Relaxed structures from a DFT study of Lu on Al's site paired with one Al vacancy in Al2Lu (Fd-3m)

They can include metastable forms and reference structures, such as a clean host or a free molecule. Learned potentials proposed many of the starting structures, and made any amorphous part.

A periodic cell (Al62Lu33), relaxed in r2SCAN:
95
Lattice="7.7037 7.7037 7.7037 -7.7037 7.7037 7.7037 7.7037 -7.7037 7.7037" pbc="T T T"
Lu 1.919 1.887 1.918
Al 2.878 -2.879 2.878
Al -2.882 2.892 2.896
Lu 3.85 -0.032 3.85
Lu 0.005 3.84 3.884
Al 4.822 -2.876 4.821
Al 0.937 0.938 4.82
Al 2.81 2.784 4.812
Al -2.891 4.808 4.812
Lu 5.784 -5.746 5.784
Lu 1.931 -1.932 5.771
Lu 5.775 1.902 5.775
Lu 1.79 5.851 5.915
Al 6.641 4.798 6.641
Al 2.877 0.942 6.747
Al 6.778 -2.876 6.777
Al 4.83 -0.966 6.75
Al 0.923 2.86 6.77
Al -0.986 4.816 6.755
Lu 3.861 -3.837 7.715
Lu 0.014 0.01 7.684
Lu 7.731 -0.01 7.73
Lu 3.814 3.853 7.672
Lu -0.019 7.714 7.718
Al 6.73 2.895 8.648
Al 8.63 4.822 8.629
Al -4.832 6.732 8.649
Al 6.752 -4.817 8.675
Al 8.732 -2.903 8.732
Al 2.91 -0.963 8.671
Al 4.826 0.962 8.66
Al -0.968 2.901 8.666
Al 0.948 4.815 8.692
Al 2.877 6.768 8.695
Lu 5.814 -1.932 9.646
Lu 1.936 1.936 9.632
Lu 9.628 1.943 9.627
Lu -1.932 5.771 9.634
Lu 5.761 5.778 9.613
Lu 1.929 9.64 9.639
Al -2.891 10.488 10.514
Al 2.895 -2.889 10.596
Al 0.992 -0.936 10.581
Al 6.774 0.943 10.577
Al -0.937 1.006 10.57
Al -2.882 2.924 10.587
Al 4.817 2.885 10.58
Al 2.893 4.814 10.598
Al 0.968 6.741 10.614
Al 8.649 6.732 10.575
Al -0.956 8.646 10.581
Al 6.734 8.662 10.585
Al 8.81 -1.047 10.702
Lu 7.695 3.86 11.54
Lu 3.861 -0.002 11.55
Lu 11.552 0.213 11.551
Lu 0.012 3.867 11.565
Lu 3.847 7.702 11.564
Lu 12.034 -2.685 12.033
Al 6.737 -0.955 12.52
Al 0.95 0.961 12.517
Al 8.652 0.996 12.528
Al 2.896 2.892 12.525
Al 10.587 2.923 12.525
Al 4.812 4.808 12.516
Al -0.953 6.738 12.533
Al 6.726 6.735 12.501
Al 0.957 8.666 12.53
Al 2.877 10.589 12.52
Lu 5.779 1.925 13.466
Lu 1.943 5.772 13.517
Lu 5.762 9.629 13.482
Al 4.797 -0.968 14.43
Al 12.465 -0.961 14.411
Al 2.882 0.958 14.438
Al 8.667 2.901 14.439
Al 6.755 4.816 14.421
Al 4.817 6.749 14.44
Al 0.945 10.599 14.433
Al 10.57 1.006 14.47
Al 0.972 2.886 14.456
Al 2.874 8.646 14.477
Lu 15.395 0.001 15.394
Lu 3.885 3.84 15.411
Lu 3.836 11.564 15.398
Al 4.82 0.938 16.344
Al 6.77 2.86 16.33
Al 12.518 0.961 16.357
Al 8.692 4.815 16.355
Al 4.825 8.7 16.355
Al 2.999 6.656 16.513
Lu 5.915 5.851 17.197
Lu 7.673 3.853 19.221
Al 6.707 6.743 20.169
Lu 9.614 5.778 21.169

A periodic cell (Al62Lu33), relaxed in r2SCAN:
95
Lattice="7.7037 7.7037 7.7037 -7.7037 7.7037 7.7037 7.7037 -7.7037 7.7037" pbc="T T T"
Lu 0.015 0.01 0.026
Lu 3.843 -0.014 3.846
Al 4.814 -2.889 4.814
Al 0.954 0.954 4.818
Al 2.825 2.826 4.798
Lu 4.827 4.798 4.846
Lu 5.779 -5.768 5.779
Lu 1.929 -1.926 5.782
Lu -1.927 1.929 5.78
Lu -5.775 5.774 5.777
Al 4.814 -0.963 6.732
Al -0.97 4.822 6.735
Al 2.871 0.942 6.751
Al 0.935 2.87 6.753
Al 6.782 4.766 6.862
Lu 3.857 -3.845 7.706
Lu 3.779 3.844 7.74
Al 6.735 -4.807 8.665
Al 2.912 -0.946 8.675
Al 4.851 0.996 8.656
Al -0.966 2.892 8.666
Al 0.952 4.822 8.669
Al 8.637 4.768 8.694
Al -4.83 6.713 8.658
Al 2.869 6.766 8.689
Al -2.889 8.654 8.654
Lu 9.603 -5.8 9.603
Lu 5.779 -1.914 9.622
Lu 1.942 1.934 9.626
Lu -1.93 5.77 9.625
Lu 5.758 5.824 9.652
Al 10.54 -2.904 10.542
Al 6.753 1.011 10.539
Al 4.859 2.91 10.548
Al -2.906 10.53 10.533
Al 4.816 -4.802 10.603
Al 2.893 -2.886 10.593
Al 0.991 -0.942 10.579
Al 8.649 -0.944 10.567
Al -0.938 0.982 10.579
Al -2.888 2.89 10.594
Al 2.888 4.825 10.597
Al 10.59 4.814 10.604
Al 0.962 6.739 10.595
Al 8.666 6.734 10.606
Al -0.949 8.64 10.569
Al 6.731 8.671 10.602
Lu 0.049 11.519 11.537
Lu 7.692 -3.849 11.55
Lu 3.855 0 11.556
Lu 0.001 3.852 11.551
Lu 7.712 3.869 11.589
Lu 3.848 7.716 11.566
Al 4.812 -2.884 12.517
Al 6.729 -0.939 12.494
Al 0.975 0.969 12.513
Al 8.668 0.973 12.508
Al 2.919 2.887 12.5
Al 10.59 2.893 12.514
Al 4.814 4.824 12.516
Al -0.964 6.737 12.517
Al 6.732 6.736 12.515
Al 0.968 8.653 12.522
Al 2.877 10.598 12.54
Lu 9.576 -1.892 13.499
Lu 5.781 1.933 13.461
Lu 1.933 5.767 13.472
Lu -1.909 9.569 13.476
Al 4.807 -0.97 14.433
Al 2.894 0.96 14.433
Al 0.967 2.891 14.433
Al 8.669 2.896 14.44
Al -0.966 4.81 14.432
Al 6.745 4.821 14.442
Al 4.818 6.741 14.443
Al 2.893 8.658 14.442
Al 12.524 -0.893 14.506
Al 10.574 0.989 14.462
Al 0.957 10.552 14.51
Lu 7.694 0.001 15.398
Lu 3.857 3.848 15.4
Lu 0.008 7.659 15.387
Lu 7.7 7.702 15.407
Lu 3.85 11.552 15.412
Al 6.757 2.868 16.346
Al 2.873 6.752 16.349
Al 12.507 0.978 16.383
Al 0.961 4.815 16.36
Al 8.676 4.818 16.368
Al 4.817 8.666 16.37
Lu 9.63 1.936 17.337
Lu 5.809 5.796 17.294
Lu 1.963 9.62 17.34
Lu 3.837 7.739 19.241
Al 6.811 6.786 20.259

A periodic cell (Al62Lu33), relaxed in r2SCAN:
95
Lattice="7.7037 7.7037 7.7037 -7.7037 7.7037 7.7037 7.7037 -7.7037 7.7037" pbc="T T T"
Lu 1.898 1.905 1.91
Lu 3.847 -0.01 3.859
Al 4.79 -2.914 4.824
Al 0.952 0.954 4.819
Al 2.829 2.826 4.805
Lu -1.926 1.926 5.772
Lu 1.892 5.771 5.819
Al 6.729 -2.895 6.736
Al 4.815 -0.972 6.746
Al -0.966 4.819 6.75
Al -2.89 6.733 6.74
Al 2.869 0.933 6.761
Al 0.942 2.866 6.762
Al 4.821 6.795 6.8
Lu 3.853 -3.849 7.705
Lu 7.702 -0.001 7.709
Lu -3.843 3.859 7.694
Lu -0.015 7.683 7.736
Lu 3.83 3.817 7.753
Al 6.73 -4.806 8.666
Al 8.648 -2.864 8.677
Al 2.895 -0.971 8.666
Al 4.836 0.949 8.692
Al -0.967 2.891 8.666
Al 6.763 2.879 8.694
Al 0.957 4.812 8.674
Al 8.676 4.809 8.675
Al -4.81 6.733 8.666
Al 2.871 6.754 8.688
Al -2.885 8.656 8.657
Lu 5.773 -1.929 9.628
Lu 1.932 1.926 9.637
Lu -1.935 5.767 9.638
Lu 5.768 5.785 9.628
Al -2.907 10.524 10.53
Al 4.819 -4.805 10.596
Al 2.896 -2.891 10.587
Al 0.991 -0.945 10.572
Al 8.659 -0.904 10.611
Al -0.942 0.982 10.57
Al 6.78 0.981 10.639
Al 4.815 2.894 10.596
Al -4.809 4.814 10.592
Al 2.887 4.813 10.596
Al 0.958 6.731 10.598
Al 8.661 6.736 10.593
Al -0.953 8.636 10.574
Al 6.729 8.67 10.595
Lu 7.688 3.892 11.547
Lu 0.052 11.521 11.528
Lu 7.703 -3.835 11.563
Lu 3.871 0.007 11.562
Lu -0.002 3.85 11.561
Lu 3.848 7.708 11.559
Al 4.838 -2.866 12.509
Al 6.787 -0.915 12.537
Al 0.97 0.972 12.514
Al 10.543 2.841 12.499
Al 2.892 2.902 12.527
Al 4.813 4.814 12.518
Al -0.966 6.731 12.524
Al 6.725 6.736 12.51
Al 0.968 8.66 12.518
Al 2.897 10.594 12.512
Lu -2.884 12.512 12.518
Lu 1.933 -1.923 13.474
Lu 5.736 1.94 13.489
Lu 13.463 1.924 13.473
Lu 1.919 5.78 13.478
Lu 9.621 5.756 13.474
Lu -1.894 9.576 13.509
Al 2.891 0.967 14.444
Al 10.532 0.969 14.426
Al 8.646 2.848 14.396
Al 0.958 2.898 14.442
Al 6.733 4.813 14.44
Al 4.815 6.741 14.44
Al 2.896 8.669 14.438
Al 0.991 10.581 14.462
Al -0.897 12.535 14.506
Lu 0.019 0.026 15.423
Lu 3.843 3.859 15.408
Lu 7.702 7.695 15.399
Al 6.749 2.865 16.342
Al 8.679 4.791 16.344
Al 2.874 6.757 16.348
Al 12.491 0.979 16.36
Al 4.815 8.67 16.363
Lu 9.629 1.926 17.327
Lu 5.811 5.797 17.283
Lu 1.945 9.643 17.301
Al 2.833 4.806 18.236
Al 4.808 10.594 18.286
Lu 3.856 7.735 19.218
Al 6.802 6.799 20.231
